Relaxed surfaces of Li3Cu4Si2 (P-3m1)

Miller indices refer to the conventional cell with roughly a = 4.1 Å, c = 7.6 Å. A slab's termination, or an adsorbate's site, needn't be the most stable one. Unless it was free, the lattice is the bulk crystal's, which may come from another functional.

A (0001) slab (8 Cu, 6 Li and 4 Si atoms), relaxed in r2SCAN:
18
Lattice="4.019 0 0 -2.0095 3.4806 0 0 0 28.4364" pbc="T T F"
Li 2.01 1.16 7.043
Cu 0 0 8.221
Si 0 2.32 8.591
Cu 2.01 1.16 9.611
Li 0 0 10.512
Cu 0 2.32 11.202
Si 2.01 1.16 12.096
Cu 0 0 12.864
Li 0 2.32 13.728
Li 2.01 1.16 14.709
Cu 0 0 15.572
Si 0 2.32 16.341
Cu 2.01 1.16 17.234
Li 0 0 17.924
Cu 0 2.32 18.826
Si 2.01 1.16 19.845
Cu 0 0 20.216
Li 0 2.32 21.394

A (0001) slab with O added as an adsorbate (24 Cu, 18 Li, 1 O and 12 Si atoms), relaxed in r2SCAN with the first 27 atoms held:
55
Lattice="0 6.9611 0 -6.0285 3.4806 0 0 0 28.4364" pbc="T T F"
Li -2.01 1.16 5.793
Li -4.019 4.641 5.793
Li 0 4.641 5.793
Cu 0 0 6.971
Cu -2.01 3.481 6.971
Cu -4.019 6.961 6.971
Si -4.019 2.32 7.341
Si 0 2.32 7.341
Si -2.01 5.801 7.341
Cu -2.01 1.16 8.361
Cu -4.019 4.641 8.361
Cu 0 4.641 8.361
Li 0 0 9.262
Li -2.01 3.481 9.262
Li -4.019 6.961 9.262
Cu -4.019 2.32 9.952
Cu 0 2.32 9.952
Cu -2.01 5.801 9.952
Si -2.01 1.16 10.846
Si -4.019 4.641 10.846
Si 0 4.641 10.846
Cu 0 0 11.614
Cu -2.01 3.481 11.614
Cu -4.019 6.961 11.614
Li -4.019 2.32 12.478
Li 0 2.32 12.478
Li -2.01 5.801 12.478
Li -4.019 4.641 13.39
Li -2.01 1.16 13.476
Li 0 4.641 13.476
Cu -6.021 3.485 14.33
Cu -2.017 3.485 14.33
Cu -4.019 6.952 14.33
Si -0.01 2.326 15.123
Si -2 5.807 15.123
Si -4.019 9.27 15.123
Cu -4.019 4.641 15.798
Cu -2.01 1.16 16.004
Cu 0 4.641 16.004
Li -6.016 3.488 16.657
Li -2.022 3.488 16.657
Li -4.019 6.947 16.657
Cu -4.019 2.391 17.678
Cu -5.967 5.766 17.678
Cu -2.071 5.766 17.678
Si -2.01 1.16 18.592
Si -4.019 4.641 18.565
Si 0 4.641 18.592
Cu -1.917 3.427 18.902
Cu -0.093 6.908 18.902
Cu -4.019 7.068 18.902
Li -4.019 2.682 20.297
O -4.019 4.641 20.317
Li -5.715 5.62 20.297
Li -2.323 5.62 20.297

A (0001) slab with O added as an adsorbate (24 Cu, 18 Li, 1 O and 12 Si atoms), relaxed in r2SCAN with the first 27 atoms held:
55
Lattice="0 6.9611 0 -6.0285 3.4806 0 0 0 28.4364" pbc="T T F"
Li -2.01 1.16 5.793
Li -4.019 4.641 5.793
Li 0 4.641 5.793
Cu 0 0 6.971
Cu -2.01 3.481 6.971
Cu -4.019 6.961 6.971
Si -4.019 2.32 7.341
Si 0 2.32 7.341
Si -2.01 5.801 7.341
Cu -2.01 1.16 8.361
Cu -4.019 4.641 8.361
Cu 0 4.641 8.361
Li 0 0 9.262
Li -2.01 3.481 9.262
Li -4.019 6.961 9.262
Cu -4.019 2.32 9.952
Cu 0 2.32 9.952
Cu -2.01 5.801 9.952
Si -2.01 1.16 10.846
Si -4.019 4.641 10.846
Si 0 4.641 10.846
Cu 0 0 11.614
Cu -2.01 3.481 11.614
Cu -4.019 6.961 11.614
Li -4.019 2.32 12.478
Li 0 2.32 12.478
Li -2.01 5.801 12.478
Li -2.009 1.16 13.443
Li -4.02 4.64 13.443
Li 0 4.642 13.443
Cu -2.01 3.481 14.539
Cu -4.019 6.961 14.539
Cu 0 0 14.556
Si -4.017 2.319 15.145
Si 0 2.323 15.145
Si -2.012 5.8 15.145
Cu -2.011 1.161 15.925
Cu -4.018 4.642 15.925
Cu 0 4.639 15.925
Li 0 0 17.036
Li -2.01 3.481 17.001
Li -4.019 6.961 17.001
Si -2.01 1.161 18.576
Cu -4.01 2.315 18.628
Cu 0 2.33 18.628
Si -4.018 4.641 18.576
Si 0 4.64 18.576
Cu -2.018 5.796 18.628
Cu 0 0 19.412
Cu -2.01 3.481 19.372
Cu -4.019 6.961 19.372
Li 0 1.736 21.164
Li -4.525 2.613 21.164
Li -1.503 6.093 21.164
O 0 0 21.439

A (0001) slab with O added as an adsorbate (24 Cu, 18 Li, 1 O and 12 Si atoms), relaxed in r2SCAN with the first 27 atoms held:
55
Lattice="0 6.9611 0 -6.0285 3.4806 0 0 0 28.4364" pbc="T T F"
Li -2.01 1.16 5.793
Li -4.019 4.641 5.793
Li 0 4.641 5.793
Cu 0 0 6.971
Cu -2.01 3.481 6.971
Cu -4.019 6.961 6.971
Si -4.019 2.32 7.341
Si 0 2.32 7.341
Si -2.01 5.801 7.341
Cu -2.01 1.16 8.361
Cu -4.019 4.641 8.361
Cu 0 4.641 8.361
Li 0 0 9.262
Li -2.01 3.481 9.262
Li -4.019 6.961 9.262
Cu -4.019 2.32 9.952
Cu 0 2.32 9.952
Cu -2.01 5.801 9.952
Si -2.01 1.16 10.846
Si -4.019 4.641 10.846
Si 0 4.641 10.846
Cu 0 0 11.614
Cu -2.01 3.481 11.614
Cu -4.019 6.961 11.614
Li -4.019 2.32 12.478
Li 0 2.32 12.478
Li -2.01 5.801 12.478
Li 0 4.657 13.426
Li -4.03 4.633 13.47
Li -1.999 8.114 13.47
Cu -2.002 3.478 14.303
Cu -4.026 6.959 14.303
Cu 0 6.956 14.398
Si -2.026 5.79 15.09
Si -4.003 9.27 15.09
Si 0 2.317 15.151
Cu 0 4.668 15.883
Cu -4.009 4.597 15.989
Cu -2.02 8.077 15.989
Li -1.986 3.43 16.629
Li -4.042 6.911 16.629
Li 0 6.946 16.771
Cu -1.988 5.701 17.587
Cu -4.041 9.182 17.587
Cu 0 2.316 17.721
Si 0 4.609 18.542
Si -4.013 4.557 18.566
Si -2.016 8.038 18.566
Cu -2.067 3.369 18.884
Cu -3.961 6.849 18.884
Cu 0 0.046 19.091
Li 0 2.421 20.224
O 0 5.178 20.191
Li -1.852 5.647 20.236
Li -4.176 9.127 20.236

A (0001) slab with O2H added as an adsorbate (24 Cu, 1 H, 18 Li, 2 O and 12 Si atoms), relaxed in r2SCAN with the first 27 atoms held:
57
Lattice="0 6.9611 0 -6.0285 3.4806 0 0 0 28.4364" pbc="T T F"
Li -2.01 1.16 5.793
Li -4.019 4.641 5.793
Li 0 4.641 5.793
Cu 0 0 6.971
Cu -2.01 3.481 6.971
Cu -4.019 6.961 6.971
Si -4.019 2.32 7.341
Si 0 2.32 7.341
Si -2.01 5.801 7.341
Cu -2.01 1.16 8.361
Cu -4.019 4.641 8.361
Cu 0 4.641 8.361
Li 0 0 9.262
Li -2.01 3.481 9.262
Li -4.019 6.961 9.262
Cu -4.019 2.32 9.952
Cu 0 2.32 9.952
Cu -2.01 5.801 9.952
Si -2.01 1.16 10.846
Si -4.019 4.641 10.846
Si 0 4.641 10.846
Cu 0 0 11.614
Cu -2.01 3.481 11.614
Cu -4.019 6.961 11.614
Li -4.019 2.32 12.478
Li 0 2.32 12.478
Li -2.01 5.801 12.478
Li -6.02 8.125 13.449
Li -4.026 4.645 13.458
Li -2.008 8.112 13.456
Cu -2.006 3.481 14.329
Cu -4.017 6.962 14.384
Cu -6.027 10.439 14.383
Si -4.006 2.326 15.119
Si -0.004 2.322 15.106
Si -2.009 5.793 15.113
Cu -6.016 8.122 15.939
Cu -4.029 4.652 15.961
Cu -2 8.109 15.957
Li -2.006 3.486 16.686
Li -4.011 6.971 16.751
Li -6.02 10.431 16.75
Cu -3.978 2.342 17.707
Cu -0.012 2.331 17.668
Cu -2.004 5.78 17.702
Si -4.051 4.662 18.508
Si -5.975 8.145 18.483
Si -2.002 8.084 18.506
Cu -2.003 3.481 18.96
Cu -0.005 0.008 19.066
Cu -4.005 6.952 19.068
Li -3.916 2.386 20.378
Li -0.188 2.486 20.353
Li -1.967 5.513 20.418
O -1.614 3.693 20.996
O -2.798 3.136 21.815
H -2.322 2.656 22.502

A (0001) slab (24 Cu, 18 Li and 12 Si atoms), relaxed in r2SCAN with the first 27 atoms held:
54
Lattice="0 6.9611 0 -6.0285 3.4806 0 0 0 28.4364" pbc="T T F"
Li -2.01 1.16 5.793
Li -4.019 4.641 5.793
Li 0 4.641 5.793
Cu 0 0 6.971
Cu -2.01 3.481 6.971
Cu -4.019 6.961 6.971
Si -4.019 2.32 7.341
Si 0 2.32 7.341
Si -2.01 5.801 7.341
Cu -2.01 1.16 8.361
Cu -4.019 4.641 8.361
Cu 0 4.641 8.361
Li 0 0 9.262
Li -2.01 3.481 9.262
Li -4.019 6.961 9.262
Cu -4.019 2.32 9.952
Cu 0 2.32 9.952
Cu -2.01 5.801 9.952
Si -2.01 1.16 10.846
Si -4.019 4.641 10.846
Si 0 4.641 10.846
Cu 0 0 11.614
Cu -2.01 3.481 11.614
Cu -4.019 6.961 11.614
Li -4.019 2.32 12.478
Li 0 2.32 12.478
Li -2.01 5.801 12.478
Li -2.009 1.16 13.472
Li -4.019 4.641 13.471
Li 0 4.641 13.471
Cu 0 0.001 14.34
Cu -2.009 3.481 14.34
Cu -4.019 6.961 14.341
Si -4.018 2.321 15.094
Si 0.001 2.321 15.093
Si -2.009 5.802 15.093
Cu -2.009 1.161 15.987
Cu -4.018 4.641 15.987
Cu -6.028 8.122 15.987
Li -6.028 3.482 16.677
Li -2.008 3.482 16.677
Li -4.018 6.962 16.678
Cu -4.017 2.321 17.574
Cu -6.028 5.802 17.57
Cu -2.008 5.802 17.57
Si -2.008 1.161 18.573
Si -4.018 4.642 18.573
Si 0.001 4.641 18.573
Cu -6.028 3.482 18.97
Cu -2.008 3.482 18.97
Cu -4.018 6.962 18.97
Li -4.018 2.321 20.142
Li -6.027 5.802 20.141
Li -2.009 5.802 20.141

A (11-20) slab (24 Cu, 18 Li and 12 Si atoms), relaxed in r2SCAN:
54
Lattice="6.9611 0 0 0 7.6077 0 0 0 24.1875" pbc="T T F"
Li 0 0 6.669
Li 2.224 3.288 6.735
Li 4.737 4.32 6.735
Si 4.641 1.651 7.06
Si 2.32 5.957 7.06
Cu 6.781 2.543 7.231
Cu 0.181 5.065 7.231
Cu 2.452 0.715 7.262
Cu 4.509 6.893 7.262
Cu 5.815 0.796 9.044
Si 1.126 1.669 9.007
Cu 3.431 2.462 8.993
Cu 3.53 5.146 8.993
Si 5.835 5.939 9.007
Cu 1.147 6.811 9.044
Li 5.715 3.365 9.15
Li 1.247 4.243 9.15
Li 3.481 0 9.261
Li 0 0 11.108
Cu 2.264 0.869 11.096
Si 4.628 1.649 11.08
Cu 0.012 2.44 11.071
Li 2.349 3.321 11.114
Li 4.612 4.286 11.114
Cu 6.949 5.168 11.071
Si 2.333 5.958 11.08
Cu 4.697 6.739 11.096
Li 3.481 0 13.08
Cu 5.745 0.869 13.092
Si 1.147 1.649 13.108
Cu 3.493 2.44 13.116
Li 5.829 3.321 13.074
Li 1.132 4.286 13.074
Cu 3.468 5.168 13.116
Si 5.814 5.958 13.108
Cu 1.216 6.739 13.092
Li 0 0 14.926
Li 2.234 3.365 15.037
Li 4.727 4.243 15.037
Cu 2.334 0.796 15.143
Cu 4.627 6.811 15.143
Si 4.607 1.669 15.181
Cu 6.911 2.462 15.195
Cu 0.05 5.146 15.195
Si 2.354 5.939 15.181
Cu 5.933 0.715 16.925
Cu 1.029 6.893 16.925
Cu 3.3 2.543 16.957
Cu 3.661 5.065 16.957
Si 1.16 1.651 17.128
Si 5.801 5.957 17.128
Li 3.481 0 17.519
Li 5.704 3.288 17.453
Li 1.257 4.32 17.453

A (01-11) slab (32 Cu, 24 Li and 16 Si atoms), relaxed in r2SCAN:
72
Lattice="8.038 0 0 -2.0095 8.3661 0 0 0 26.8002" pbc="T T F"
Li 6.015 8.306 7.015
Li -0.095 4.833 7.221
Li 4.118 4.817 7.241
Cu 2.05 1.2 7.994
Cu 6.003 1.268 8.031
Cu 2.014 6.162 8.261
Si 0.013 2.403 8.442
Cu 2.008 3.672 8.419
Cu 6.024 6.125 8.402
Si 4.017 2.475 8.592
Si -0.02 7.312 8.685
Si 4.041 7.33 8.673
Cu 6.048 3.657 9.005
Cu 4.022 0.158 9.253
Cu 0.008 0.207 9.569
Li 0.104 4.891 9.779
Li 3.933 4.913 9.814
Li 2.05 1.619 10.245
Li 5.971 1.478 10.318
Li 6.062 6.305 10.725
Li 1.993 6.36 10.666
Cu -0.029 2.671 10.901
Cu 4.032 2.735 11.04
Cu 0.006 7.684 11.15
Cu 4.028 7.599 11.158
Si 6.04 3.92 11.615
Si 2.004 3.924 11.691
Si -0.008 0.429 12.018
Si 4.031 0.42 11.984
Cu 0.003 5.103 12.343
Cu 4.024 5.103 12.361
Cu 2.03 1.649 12.663
Cu 6.009 1.685 12.709
Li 2.008 6.4 13.141
Li 6.032 6.404 13.165
Li 0.021 2.882 13.343
Li 3.998 2.91 13.457
Li 4.016 7.754 13.635
Li 0.002 7.758 13.659
Cu 1.989 4.143 14.137
Cu 6.048 4.107 14.091
Cu -0.005 0.689 14.439
Cu 4.016 0.689 14.458
Si -0.012 5.372 14.817
Si 4.027 5.363 14.782
Si 2.015 1.868 15.109
Si 6.017 1.872 15.185
Cu 6.019 6.559 15.642
Cu 2.004 6.474 15.651
Cu -0.013 3.057 15.761
Cu 4.048 3.122 15.899
Li 0.017 7.799 16.134
Li 3.985 7.854 16.075
Li 6.086 4.314 16.482
Li 1.969 4.173 16.555
Li 0.086 0.879 16.986
Li 3.915 0.901 17.021
Cu 4.011 5.585 17.231
Cu -0.003 5.634 17.547
Cu 6.009 2.135 17.796
Si 2.029 6.846 18.115
Si 6.006 6.828 18.127
Si 0.002 3.317 18.209
Cu 2.011 2.12 18.382
Si 4.006 3.389 18.358
Cu 4.023 8.033 18.398
Cu -0.005 7.997 18.54
Cu 6.054 4.524 18.769
Cu 1.969 4.592 18.806
Li -0.099 0.975 19.559
Li 4.114 0.959 19.58
Li 4.033 5.853 19.785

A (01-12) slab (16 Cu, 12 Li and 8 Si atoms), relaxed in r2SCAN:
36
Lattice="4.019 0 0 0 10.3119 0 0 0 24.1758" pbc="T T F"
Li 0 4.735 6.819
Cu 2.01 6.315 7.504
Si 0 7.511 7.614
Li 0 0.07 7.702
Cu 2.01 8.723 8.107
Cu 2.01 3.976 8.462
Cu 2.01 1.43 8.672
Si 0 2.793 8.781
Li 0 5.461 9.29
Cu 0 8.602 9.736
Li 2.01 7.041 9.846
Si 2.01 9.881 10.196
Cu 0 0.943 10.328
Li 2.01 2.503 10.735
Cu 0 3.799 11.132
Si 2.01 5.138 11.513
Cu 0 6.412 11.733
Li 2.01 7.93 12.112
Li 0 9.431 12.064
Cu 2.01 0.637 12.442
Si 0 1.911 12.663
Cu 2.01 3.25 13.044
Li 0 4.546 13.441
Cu 2.01 6.106 13.848
Si 0 7.48 13.98
Li 0 0.008 14.33
Cu 2.01 8.758 14.439
Li 2.01 1.587 14.885
Si 2.01 4.255 15.395
Cu 0 5.619 15.504
Cu 0 3.073 15.713
Cu 0 8.638 16.069
Li 2.01 6.979 16.474
Si 2.01 9.85 16.562
Cu 0 0.734 16.672
Li 2.01 2.314 17.357

A (01-11) slab (16 Cu, 12 Li and 8 Si atoms), relaxed in r2SCAN with the first 14 atoms held:
36
Lattice="4.019 0 0 -2.0095 8.3661 0 0 0 26.4639" pbc="T T F"
Cu 0 2.709 10.934
Cu 0 7.594 11.251
Si 2.01 3.911 11.66
Si 0 0.434 11.975
Cu 0 5.116 12.384
Cu 2.01 1.635 12.701
Li 2.01 6.42 13.064
Li 0 2.896 13.4
Li 0 7.738 13.736
Cu 2.01 4.157 14.099
Cu 0 0.676 14.416
Si 0 5.359 14.825
Si 2.01 1.882 15.14
Cu 2.01 6.564 15.549
Li 0 0.01 6.992
Li -0.001 4.815 7.3
Cu 2.009 1.292 8.025
Cu 2.009 6.144 8.371
Si 0 2.425 8.515
Si 0 7.364 8.606
Cu 2.01 3.676 8.97
Cu 0 0.16 9.545
Li 0 4.966 9.854
Li 2.009 1.492 10.321
Li 2.009 6.29 10.699
Cu 0 3.068 15.814
Li 0 7.819 16.148
Li 2.009 4.304 16.492
Li -0.001 0.884 16.956
Cu -0.001 5.637 17.551
Cu 2.008 2.138 17.985
Si 2.009 6.873 17.999
Si -0.001 3.368 18.234
Cu -0.001 8.015 18.481
Cu 2.008 4.586 18.759
Li 0 1.027 19.535

A (11-21) slab (24 Cu, 18 Li and 12 Si atoms), relaxed in r2SCAN:
54
Lattice="6.9611 0 0 3.4806 7.8686 0 0 0 25.5625" pbc="T T F"
Li 5.723 2.743 6.732
Cu 3.499 4.717 7.521
Si 5.723 5.278 7.499
Li 3.528 7.17 7.49
Cu 8.061 6.017 7.854
Si 4.685 0.537 8.215
Li 2.23 2.229 8.272
Cu 5.982 7.46 8.277
Cu 6.764 1.43 8.787
Cu 7.038 3.936 8.952
Li 4.667 3.12 9.105
Si 2.325 4.695 9.485
Cu 4.619 5.634 9.689
Li 6.996 6.225 9.995
Cu 9.301 7.149 10.014
Si 1.158 0.125 10.232
Cu 3.482 0.861 10.297
Li 8.119 2.642 10.82
Li 5.719 1.675 10.914
Cu 3.498 3.444 11.251
Si 5.815 4.228 11.363
Cu 8.16 4.986 11.657
Li 3.468 5.81 11.815
Cu 5.751 6.625 12.015
Si 8.102 7.432 12.2
Cu 6.969 0.288 12.471
Li 2.358 1.184 12.502
Li 4.603 2.066 13.061
Cu 6.953 2.962 13.092
Si 2.339 3.686 13.363
Cu 4.691 4.494 13.548
Li 6.973 5.308 13.748
Cu 9.243 6.132 13.905
Si 4.627 6.891 14.199
Cu 6.944 7.674 14.312
Li 1.242 1.575 14.649
Li 5.803 0.608 14.743
Cu 3.479 2.389 15.266
Si 5.804 3.125 15.33
Cu 8.102 3.97 15.549
Li 3.445 4.894 15.568
Cu 5.823 5.485 15.873
Si 8.117 6.424 16.078
Li 2.294 0.13 16.457
Cu 3.404 7.182 16.611
Cu 7.158 1.82 16.776
Li 4.731 1.02 17.29
Si 2.276 2.713 17.348
Cu 4.459 3.658 17.286
Cu 2.381 5.101 17.709
Cu 6.943 6.401 18.042
Li 6.914 3.948 18.073
Si 4.718 5.84 18.064
Li 1.239 0.507 18.83

A (21-31) slab (32 Cu, 24 Li and 16 Si atoms), relaxed in r2SCAN with the first 28 atoms held:
72
Lattice="8.6041 0 0 3.9108 9.5415 0 0 0 24.3588" pbc="T T F"
Cu 6.545 4.912 10.241
Cu 5.97 2.09 10.381
Cu 9.417 8.864 10.543
Li 8.745 5.994 10.665
Si 8.183 3.178 10.807
Li 7.665 0.385 10.959
Si 11.059 7.133 11.11
Li 1.892 4.317 11.253
Cu 1.22 1.447 11.375
Cu 4.668 8.221 11.537
Cu 4.093 5.399 11.677
Cu 3.629 2.632 11.839
Li 6.868 9.303 11.961
Si 6.305 6.487 12.104
Li 5.788 3.693 12.255
Si 5.271 0.9 12.407
Li 8.619 7.625 12.55
Cu 7.947 4.755 12.671
Cu 7.484 1.988 12.833
Cu 10.819 8.708 12.974
Cu 10.356 5.94 13.135
Li 9.684 3.07 13.257
Si 0.517 0.254 13.4
Li 3.911 7.002 13.551
Si 3.394 4.209 13.703
Li 2.831 1.393 13.846
Cu 6.07 8.064 13.968
Cu 5.606 5.297 14.129
Li 12.198 9.448 6.855
Li 2.615 4.078 7.117
Si 3.478 6.733 7.29
Li 7.817 8.994 7.651
Cu 2.08 1.167 7.757
Cu 5.519 7.73 7.818
Li 6.772 3.259 8.011
Cu 5.035 5.164 8.009
Cu 4.404 2.134 8.105
Si 7.2 6.087 8.222
Li 9.607 7.138 8.288
Si 6.205 0.58 8.535
Cu 8.86 4.487 8.85
Cu 8.392 1.573 8.971
Cu 11.697 8.323 9.059
Cu 2.692 5.55 9.238
Li 1.987 2.797 9.421
Si 5.294 9.385 9.528
Si 4.326 3.801 9.802
Li 4.828 6.654 9.8
Li 3.732 0.925 9.995
Cu 7.066 7.739 9.983
Cu 5.061 2.5 14.314
Li 7.835 6.482 14.54
Cu 8.454 9.219 14.515
Li 6.872 0.659 14.747
Si 7.236 3.584 14.699
Si 10.185 7.55 14.985
Li 9.554 4.606 15.087
Cu 8.902 1.924 15.266
Cu 3.184 5.755 15.497
Cu 2.712 2.914 15.652
Li 1.79 0.083 16.019
Si 5.386 6.784 15.98
Si 4.331 1.311 16.294
Cu 7.186 5.242 16.428
Cu 3.469 8.043 16.405
Cu 6.528 2.226 16.501
Li 4.806 4.131 16.584
Cu 9.904 9.252 16.704
Cu 9.504 6.237 16.757
Li 7.611 7.955 16.868
Si 8.103 0.681 17.167
Li 8.971 3.3 17.433

A (31-40) slab (44 Cu, 33 Li and 22 Si atoms), relaxed in r2SCAN:
99
Lattice="7.6077 0 0 0 14.4908 0 0 0 24.4369" pbc="T T F"
Li 3.296 12.37 6.866
Si 5.935 12.17 7.14
Li 7.506 3.986 7.186
Li 4.333 9.877 7.341
Cu 0.708 12.118 7.257
Li 3.419 1.423 7.399
Cu 4.968 3.784 7.621
Cu 7.066 14.202 7.576
Cu 2.465 3.692 7.696
Si 1.654 10.036 7.703
Si 6.007 1.739 8.034
Li 0.046 7.693 7.968
Cu 6.898 10.193 7.96
Cu 0.838 1.724 8.118
Cu 2.557 8.059 8.478
Si 1.689 13.965 8.525
Cu 5.104 7.742 8.598
Li 4.672 13.946 8.647
Li 3.359 5.717 8.701
Si 5.965 5.546 8.936
Cu 0.76 5.512 9.139
Cu 5.057 11.599 9.305
Cu 2.359 11.751 9.253
Li 7.441 12.057 9.416
Si 1.548 3.325 9.749
Li 4.155 3.283 9.719
Cu 6.737 3.321 9.695
Cu 0.797 9.518 9.939
Si 5.938 9.461 9.985
Li 3.366 9.612 10.017
Li 7.527 0.894 10.12
Cu 2.473 1.114 10.128
Cu 5.166 1.166 10.314
Si 1.659 7.259 10.546
Cu 6.818 7.238 10.557
Li 4.239 7.215 10.7
Li 3.416 13.389 10.848
Cu 1.028 13.404 10.927
Si 5.931 13.373 11.032
Cu 2.467 5.03 11.158
Cu 5.175 4.993 11.253
Li 7.587 4.982 11.346
Si 1.676 11.145 11.578
Cu 6.806 11.122 11.601
Li 4.325 11.208 11.619
Li 3.253 2.778 11.919
Cu 0.715 2.721 11.95
Si 5.872 2.772 11.958
Li 0 8.917 12.218
Cu 2.442 8.913 12.202
Cu 5.166 8.921 12.235
Si 1.736 0.572 12.479
Li 4.355 0.566 12.517
Cu 6.893 0.623 12.487
Li 3.282 6.627 12.818
Cu 0.801 6.713 12.836
Si 5.932 6.69 12.859
Li 0.021 12.853 13.091
Cu 2.433 12.842 13.184
Cu 5.141 12.805 13.279
Si 1.677 4.462 13.405
Cu 6.58 4.431 13.51
Li 4.192 4.445 13.589
Li 3.369 10.62 13.737
Cu 0.79 10.596 13.879
Si 5.949 10.576 13.891
Cu 2.442 2.178 14.123
Cu 5.135 2.23 14.309
Li 0.081 2.45 14.317
Li 4.242 8.222 14.42
Cu 6.81 8.317 14.498
Si 1.67 8.374 14.452
Cu 0.871 0.023 14.742
Si 6.06 0.019 14.688
Li 3.452 0.061 14.718
Li 0.167 5.778 15.021
Cu 2.551 6.236 15.132
Cu 5.249 6.084 15.184
Cu 6.848 12.323 15.297
Si 1.643 12.289 15.501
Li 4.249 12.118 15.736
Li 2.936 3.889 15.79
Cu 2.504 10.092 15.839
Si 5.919 3.87 15.912
Cu 5.051 9.775 15.959
Cu 6.769 1.62 16.319
Si 1.6 1.605 16.403
Cu 0.71 7.642 16.477
Li 7.561 10.142 16.469
Si 5.954 7.799 16.734
Cu 5.142 14.143 16.741
Cu 2.64 14.05 16.816
Cu 0.542 3.633 16.861
Li 4.189 1.921 17.038
Li 3.275 7.958 17.096
Cu 6.9 5.717 17.179
Si 1.672 5.664 17.297
Li 0.102 13.849 17.251
Li 4.312 5.464 17.571

A (10-10) slab (24 Cu, 18 Li and 12 Si atoms), relaxed in r2SCAN:
54
Lattice="7.6077 0 0 0 8.038 0 0 0 24.5817" pbc="T T F"
Li 0.069 4.014 6.943
Cu 5.172 4.016 7.317
Cu 6.925 8.028 7.459
Li 3.1 5.844 7.728
Li 3.105 2.179 7.765
Si 5.848 2.004 8.177
Si 5.849 6.022 8.195
Cu 0.575 1.967 8.434
Cu 0.58 6.063 8.429
Li 4.261 8.022 9.06
Si 1.583 0.003 9.218
Si 1.587 4.01 9.213
Cu 6.753 4.012 9.424
Li 4.208 4.031 9.487
Cu 6.678 8.035 9.744
Cu 2.401 6.031 10.346
Cu 2.38 2.008 10.393
Cu 5.105 1.964 10.512
Cu 5.117 6.071 10.563
Li 7.502 2.039 10.727
Li 7.515 5.989 10.712
Cu 0.912 0.015 11.572
Cu 0.881 3.999 11.56
Li 3.35 8.029 11.585
Li 3.304 4.023 11.714
Si 5.913 4.014 11.764
Si 5.907 0.006 11.908
Si 1.701 6.023 12.674
Si 1.695 2.014 12.817
Li 4.304 2.005 12.868
Cu 6.727 2.03 13.022
Li 4.258 6.037 12.996
Cu 6.696 6.014 13.009
Li 0.092 0.04 13.87
Li 0.106 3.989 13.855
Cu 2.491 7.996 14.019
Cu 2.503 4.065 14.069
Cu 5.228 4.021 14.188
Cu 5.207 8.036 14.236
Cu 0.929 6.031 14.838
Li 3.4 1.997 15.095
Cu 0.855 2.017 15.158
Si 6.021 2.018 15.369
Si 6.025 6.026 15.364
Li 3.346 6.045 15.521
Cu 7.033 4.062 16.148
Cu 7.028 8.004 16.153
Si 1.759 0.007 16.387
Si 1.76 4.024 16.404
Li 4.502 3.85 16.817
Li 4.508 0.185 16.853
Cu 0.682 6.038 17.123
Cu 2.436 2.013 17.265
Li 7.538 2.015 17.639

A (21-31) slab (32 Cu, 24 Li and 16 Si atoms), relaxed in r2SCAN:
72
Lattice="8.6041 0 0 3.9108 9.5415 0 0 0 24.37" pbc="T T F"
Li 8.185 0.294 6.806
Li 8.372 6.032 7.034
Cu 6.249 1.836 7.334
Cu 9.726 8.954 7.429
Si 8.186 3.112 7.494
Li 1.939 4.291 7.652
Si 11.015 7.122 7.756
Li 6.863 9.259 8.174
Cu 1.214 1.644 8.261
Cu 4.514 8.082 8.428
Cu 3.582 2.488 8.649
Li 5.791 3.837 8.63
Cu 4.071 5.647 8.55
Si 6.311 6.536 8.801
Si 5.204 0.85 9.15
Cu 7.956 4.788 9.247
Li 8.649 7.587 9.24
Cu 7.445 1.989 9.575
Cu 10.903 8.743 9.697
Cu 10.385 5.921 9.758
Li 9.641 3.165 10.018
Si 0.544 0.294 10.061
Si 3.392 4.17 10.334
Li 3.889 7.026 10.446
Li 2.856 1.315 10.57
Cu 6.095 8.106 10.6
Cu 5.58 5.248 10.733
Cu 5.129 2.542 10.894
Cu 8.472 9.183 11.134
Li 7.769 6.366 11.214
Si 7.268 3.595 11.411
Li 6.675 0.775 11.575
Si 10.117 7.49 11.701
Li 9.561 4.766 11.819
Cu 8.865 1.822 11.973
Cu 3.708 8.698 12.105
Cu 3.175 5.691 12.265
Cu 2.711 3.026 12.397
Li 2.015 0.082 12.551
Si 5.37 6.899 12.669
Li 4.901 4.073 12.795
Si 4.308 1.253 12.959
Cu 7.015 5.206 13.236
Li 7.718 8.023 13.156
Cu 6.447 2.306 13.476
Cu 9.907 9.141 13.637
Li 8.72 3.532 13.8
Cu 9.392 6.283 13.77
Li 11.598 7.363 13.924
Si 8.184 0.678 14.036
Si 2.428 4.553 14.309
Li 1.936 1.682 14.352
Cu 5.102 8.468 14.612
Cu 4.584 5.646 14.673
Cu 4.131 2.859 14.795
Cu 3.62 0.06 15.123
Li 6.838 6.802 15.13
Si 6.373 3.998 15.22
Si 9.176 7.853 15.569
Li 5.786 1.011 15.739
Cu 7.995 2.36 15.721
Cu 11.416 8.742 15.82
Cu 10.973 6.307 15.942
Cu 1.758 3.204 16.109
Li 8.624 5.13 16.196
Si 4.472 7.267 16.614
Li 1.033 0.556 16.718
Si 3.39 1.736 16.876
Cu 5.761 5.435 16.941
Cu 5.328 3.011 17.036
Li 7.115 8.357 17.336
Li 3.391 4.554 17.564
